Relaxed structures from a DFT study of CH2CHCHC adsorbed on Ir(211)

They can include metastable forms and reference structures, such as a clean host or a free molecule. Learned potentials proposed many of the starting structures, and made any amorphous part.

A slab (C4H4Ir72), relaxed in rev-vdW-DF2 with the first 36 atoms held:
80
Lattice="10.5678 0 0 -2.1136 10.3543 0 0 0 25" pbc="T T F"
Ir 9.511 0.863 6
Ir 7.397 2.589 6
Ir 5.284 4.314 6
Ir 3.17 6.04 6
Ir 1.057 7.766 6
Ir -1.057 9.492 6
Ir 3.523 0 6.788
Ir 1.409 1.726 6.788
Ir -0.705 3.451 6.788
Ir 7.75 5.177 6.788
Ir 5.636 6.903 6.788
Ir 3.523 8.629 6.788
Ir 5.988 0.863 7.575
Ir 3.875 2.589 7.575
Ir 1.761 4.314 7.575
Ir -0.352 6.04 7.575
Ir 8.102 7.766 7.575
Ir 5.988 9.492 7.575
Ir 0 0 8.363
Ir 8.454 1.726 8.363
Ir 6.341 3.451 8.363
Ir 4.227 5.177 8.363
Ir 2.114 6.903 8.363
Ir 0 8.629 8.363
Ir 2.466 0.863 9.151
Ir 0.352 2.589 9.151
Ir 8.806 4.314 9.151
Ir 6.693 6.04 9.151
Ir 4.579 7.766 9.151
Ir 2.466 9.492 9.151
Ir 7.045 0 9.938
Ir 4.932 1.726 9.938
Ir 2.818 3.451 9.938
Ir 0.705 5.177 9.938
Ir -1.409 6.903 9.938
Ir 7.045 8.629 9.938
Ir 9.506 0.853 10.715
Ir 7.39 2.579 10.711
Ir 5.278 4.289 10.708
Ir 3.161 6.02 10.703
Ir 1.032 7.758 10.702
Ir -1.075 9.478 10.707
Ir 1.394 1.702 11.465
Ir 9.844 3.425 11.455
Ir 7.735 5.153 11.465
Ir 5.605 6.884 11.477
Ir 3.512 8.618 11.462
Ir 1.399 10.321 11.479
Ir 6.007 0.864 12.246
Ir 5.99 9.505 12.247
Ir 3.879 2.597 12.272
Ir 1.763 4.317 12.261
Ir -0.346 6.04 12.262
Ir 8.103 7.78 12.252
Ir 2.081 6.867 13.037
Ir 4.259 5.137 13.075
Ir -0.043 8.646 13.11
Ir -0.001 0.009 13.154
Ir 8.456 1.726 13.161
Ir 6.357 3.441 13.155
Ir 2.47 0.843 13.795
Ir 0.348 2.587 13.787
Ir 8.822 4.305 13.79
Ir 6.684 6.025 13.784
Ir 4.589 7.715 13.913
Ir 2.434 9.467 13.915
Ir 4.896 1.637 14.498
Ir 2.776 3.406 14.532
Ir 9.085 6.846 14.499
Ir 6.988 8.55 14.5
Ir 4.914 10.323 14.513
Ir 0.674 5.17 14.588
C 2.767 7.636 14.802
C 1.947 6.884 15.741
H 4.224 5.157 15.986
C 3.262 4.663 16.172
H 1.141 7.478 16.186
C 2.103 5.562 16.288
H 3.331 3.958 17.015
H 1.427 5.356 17.128

A slab (C4H4Ir72), relaxed in rev-vdW-DF2 with the first 36 atoms held:
80
Lattice="10.5678 0 0 -2.1136 10.3543 0 0 0 25" pbc="T T F"
Ir 9.511 0.863 6
Ir 7.397 2.589 6
Ir 5.284 4.314 6
Ir 3.17 6.04 6
Ir 1.057 7.766 6
Ir -1.057 9.492 6
Ir 3.523 0 6.788
Ir 1.409 1.726 6.788
Ir -0.705 3.451 6.788
Ir 7.75 5.177 6.788
Ir 5.636 6.903 6.788
Ir 3.523 8.629 6.788
Ir 5.988 0.863 7.575
Ir 3.875 2.589 7.575
Ir 1.761 4.314 7.575
Ir -0.352 6.04 7.575
Ir 8.102 7.766 7.575
Ir 5.988 9.492 7.575
Ir 0 0 8.363
Ir 8.454 1.726 8.363
Ir 6.341 3.451 8.363
Ir 4.227 5.177 8.363
Ir 2.114 6.903 8.363
Ir 0 8.629 8.363
Ir 2.466 0.863 9.151
Ir 0.352 2.589 9.151
Ir 8.806 4.314 9.151
Ir 6.693 6.04 9.151
Ir 4.579 7.766 9.151
Ir 2.466 9.492 9.151
Ir 7.045 0 9.938
Ir 4.932 1.726 9.938
Ir 2.818 3.451 9.938
Ir 0.705 5.177 9.938
Ir -1.409 6.903 9.938
Ir 7.045 8.629 9.938
Ir 9.497 0.847 10.71
Ir 7.366 2.581 10.688
Ir 5.263 4.303 10.711
Ir 3.166 6.038 10.702
Ir 1.042 7.748 10.716
Ir -1.068 9.472 10.71
Ir 7.73 5.157 11.45
Ir 1.383 1.698 11.474
Ir 9.852 3.421 11.463
Ir 5.619 6.883 11.46
Ir 3.507 8.604 11.459
Ir 1.396 10.331 11.458
Ir 1.779 4.329 12.244
Ir 6.02 0.852 12.269
Ir 3.874 2.598 12.255
Ir -0.343 6.047 12.252
Ir 8.104 7.8 12.277
Ir 5.996 9.477 12.261
Ir 8.423 1.751 13.098
Ir 6.34 3.459 13.13
Ir 4.219 5.172 13.138
Ir 2.106 6.906 13.142
Ir -0.002 8.644 13.134
Ir 8.451 10.329 13.292
Ir 2.509 0.836 13.792
Ir 8.782 4.334 13.775
Ir 6.675 5.996 13.769
Ir 4.547 7.741 13.787
Ir 2.465 9.482 13.786
Ir 0.337 2.598 13.909
Ir 4.886 1.669 14.498
Ir 2.766 3.368 14.498
Ir 0.642 5.118 14.496
Ir 9.121 6.807 14.491
Ir 6.991 8.441 14.568
Ir 4.899 10.321 14.565
C 9.669 1.209 14.656
C 8.705 0.957 15.726
H 8.299 1.842 16.228
H 8.612 9.526 16.403
C 6.497 10.033 16.39
C 7.606 9.094 16.455
H 5.687 9.909 17.118
H 7.507 8.303 17.206

A slab (C4H4Ir72), relaxed in rev-vdW-DF2 with the first 36 atoms held:
80
Lattice="10.5678 0 0 -2.1136 10.3543 0 0 0 25" pbc="T T F"
Ir 9.511 0.863 6
Ir 7.397 2.589 6
Ir 5.284 4.314 6
Ir 3.17 6.04 6
Ir 1.057 7.766 6
Ir -1.057 9.492 6
Ir 3.523 0 6.788
Ir 1.409 1.726 6.788
Ir -0.705 3.451 6.788
Ir 7.75 5.177 6.788
Ir 5.636 6.903 6.788
Ir 3.523 8.629 6.788
Ir 5.988 0.863 7.575
Ir 3.875 2.589 7.575
Ir 1.761 4.314 7.575
Ir -0.352 6.04 7.575
Ir 8.102 7.766 7.575
Ir 5.988 9.492 7.575
Ir 0 0 8.363
Ir 8.454 1.726 8.363
Ir 6.341 3.451 8.363
Ir 4.227 5.177 8.363
Ir 2.114 6.903 8.363
Ir 0 8.629 8.363
Ir 2.466 0.863 9.151
Ir 0.352 2.589 9.151
Ir 8.806 4.314 9.151
Ir 6.693 6.04 9.151
Ir 4.579 7.766 9.151
Ir 2.466 9.492 9.151
Ir 7.045 0 9.938
Ir 4.932 1.726 9.938
Ir 2.818 3.451 9.938
Ir 0.705 5.177 9.938
Ir -1.409 6.903 9.938
Ir 7.045 8.629 9.938
Ir 9.497 0.847 10.719
Ir 7.38 2.568 10.72
Ir 5.269 4.294 10.716
Ir 3.163 6.025 10.717
Ir 1.043 7.749 10.715
Ir -1.073 9.472 10.718
Ir 1.391 1.711 11.476
Ir 9.848 3.434 11.469
Ir 7.735 5.146 11.454
Ir 5.623 6.883 11.454
Ir 3.506 8.607 11.454
Ir 1.383 10.335 11.452
Ir 1.766 4.329 12.245
Ir 5.987 0.875 12.261
Ir 3.859 2.616 12.298
Ir -0.333 6.031 12.269
Ir 8.114 7.766 12.258
Ir 5.992 9.494 12.252
Ir 6.333 3.454 13.137
Ir 4.237 5.19 13.137
Ir 2.114 6.899 13.12
Ir 0.005 8.618 13.138
Ir 8.444 1.727 13.156
Ir -2.108 10.342 13.153
Ir 2.48 0.806 13.769
Ir 0.274 2.484 13.839
Ir 8.754 4.318 13.769
Ir 6.686 6.035 13.78
Ir 4.574 7.756 13.773
Ir 2.464 9.473 13.777
Ir 4.9 1.628 14.508
Ir 9.098 6.841 14.506
Ir 6.99 8.558 14.501
Ir 4.878 10.281 14.502
Ir 2.879 3.418 14.59
Ir 0.664 5.188 14.602
C 0.932 3.38 15.463
H 2.467 6.55 16.157
C 1.848 5.662 16.327
C 1.896 3.208 16.516
C 2.638 4.428 16.619
H 2.064 2.287 17.074
H 1.097 5.862 17.111
H 3.571 4.473 17.189

A slab (C4H4Ir72), relaxed in rev-vdW-DF2 with the first 36 atoms held:
80
Lattice="10.5678 0 0 -2.1136 10.3543 0 0 0 25" pbc="T T F"
Ir 9.511 0.863 6
Ir 7.397 2.589 6
Ir 5.284 4.314 6
Ir 3.17 6.04 6
Ir 1.057 7.766 6
Ir -1.057 9.492 6
Ir 3.523 0 6.788
Ir 1.409 1.726 6.788
Ir -0.705 3.451 6.788
Ir 7.75 5.177 6.788
Ir 5.636 6.903 6.788
Ir 3.523 8.629 6.788
Ir 5.988 0.863 7.575
Ir 3.875 2.589 7.575
Ir 1.761 4.314 7.575
Ir -0.352 6.04 7.575
Ir 8.102 7.766 7.575
Ir 5.988 9.492 7.575
Ir 0 0 8.363
Ir 8.454 1.726 8.363
Ir 6.341 3.451 8.363
Ir 4.227 5.177 8.363
Ir 2.114 6.903 8.363
Ir 0 8.629 8.363
Ir 2.466 0.863 9.151
Ir 0.352 2.589 9.151
Ir 8.806 4.314 9.151
Ir 6.693 6.04 9.151
Ir 4.579 7.766 9.151
Ir 2.466 9.492 9.151
Ir 7.045 0 9.938
Ir 4.932 1.726 9.938
Ir 2.818 3.451 9.938
Ir 0.705 5.177 9.938
Ir -1.409 6.903 9.938
Ir 7.045 8.629 9.938
Ir 9.495 0.844 10.719
Ir 7.386 2.572 10.72
Ir 5.269 4.296 10.72
Ir 3.153 6.026 10.716
Ir 1.047 7.75 10.719
Ir -1.072 9.471 10.719
Ir 1.387 1.702 11.449
Ir 5.617 6.878 11.45
Ir 9.845 3.437 11.47
Ir 7.738 5.158 11.469
Ir 3.505 8.609 11.454
Ir 1.387 10.327 11.459
Ir 1.748 4.322 12.249
Ir 5.989 0.871 12.254
Ir 3.883 2.594 12.254
Ir -0.344 6.059 12.258
Ir 8.117 7.75 12.272
Ir 6 9.493 12.264
Ir 4.223 5.178 13.139
Ir 2.106 6.907 13.148
Ir 0.001 8.621 13.144
Ir -2.105 10.35 13.137
Ir 8.458 1.729 13.16
Ir 6.345 3.457 13.16
Ir 2.462 0.86 13.78
Ir 0.36 2.526 13.764
Ir 8.755 4.253 13.848
Ir 6.636 6.041 13.767
Ir 4.559 7.755 13.775
Ir 2.458 9.486 13.781
Ir 4.873 1.658 14.502
Ir 2.756 3.387 14.497
Ir 6.961 8.582 14.495
Ir 4.868 10.287 14.5
Ir 0.738 5.094 14.55
Ir 9.077 6.939 14.615
C -1.045 5.165 15.493
C 9.036 7.463 16.669
H -0.629 8.092 16.801
C 9.351 5.06 16.925
H 8.177 8.107 16.94
H 9.451 4.104 17.443
C 9.092 6.245 17.524
H 8.931 6.324 18.605

A slab (C4H4Ir72), relaxed in rev-vdW-DF2 with the first 36 atoms held:
80
Lattice="10.5678 0 0 -2.1136 10.3543 0 0 0 25" pbc="T T F"
Ir 9.511 0.863 6
Ir 7.397 2.589 6
Ir 5.284 4.314 6
Ir 3.17 6.04 6
Ir 1.057 7.766 6
Ir -1.057 9.492 6
Ir 3.523 0 6.788
Ir 1.409 1.726 6.788
Ir -0.705 3.451 6.788
Ir 7.75 5.177 6.788
Ir 5.636 6.903 6.788
Ir 3.523 8.629 6.788
Ir 5.988 0.863 7.575
Ir 3.875 2.589 7.575
Ir 1.761 4.314 7.575
Ir -0.352 6.04 7.575
Ir 8.102 7.766 7.575
Ir 5.988 9.492 7.575
Ir 0 0 8.363
Ir 8.454 1.726 8.363
Ir 6.341 3.451 8.363
Ir 4.227 5.177 8.363
Ir 2.114 6.903 8.363
Ir 0 8.629 8.363
Ir 2.466 0.863 9.151
Ir 0.352 2.589 9.151
Ir 8.806 4.314 9.151
Ir 6.693 6.04 9.151
Ir 4.579 7.766 9.151
Ir 2.466 9.492 9.151
Ir 7.045 0 9.938
Ir 4.932 1.726 9.938
Ir 2.818 3.451 9.938
Ir 0.705 5.177 9.938
Ir -1.409 6.903 9.938
Ir 7.045 8.629 9.938
Ir 9.505 0.84 10.714
Ir 7.396 2.559 10.684
Ir 5.27 4.299 10.712
Ir 3.15 6.026 10.703
Ir 1.041 7.747 10.716
Ir -1.058 9.485 10.703
Ir 1.393 1.708 11.46
Ir 9.85 3.426 11.453
Ir 7.725 5.158 11.463
Ir 5.619 6.872 11.475
Ir 3.501 8.607 11.46
Ir 1.392 10.333 11.46
Ir 8.115 7.781 12.244
Ir 5.987 0.888 12.26
Ir 3.852 2.588 12.266
Ir 1.788 4.316 12.281
Ir -0.343 6.046 12.258
Ir 6 9.489 12.255
Ir 8.458 1.722 13.122
Ir 6.382 3.422 13.116
Ir 2.13 6.895 13.131
Ir 0.008 8.62 13.146
Ir -2.108 10.347 13.146
Ir 4.206 5.171 13.241
Ir 2.458 0.817 13.78
Ir 0.305 2.566 13.773
Ir 8.837 4.294 13.784
Ir 4.551 7.797 13.793
Ir 2.463 9.494 13.79
Ir 6.693 6.015 13.92
Ir 4.909 1.713 14.541
Ir 0.629 5.123 14.498
Ir 9.108 6.826 14.498
Ir 6.978 8.553 14.498
Ir 4.888 10.295 14.5
Ir 2.696 3.364 14.582
C 5.563 4.499 14.634
C 5.174 3.613 15.749
C 3.825 3.975 16.288
H 5.973 3.363 16.466
H 3.653 5.04 16.489
C 2.873 3.022 16.744
H 3.167 1.988 16.94
H 2 3.373 17.298
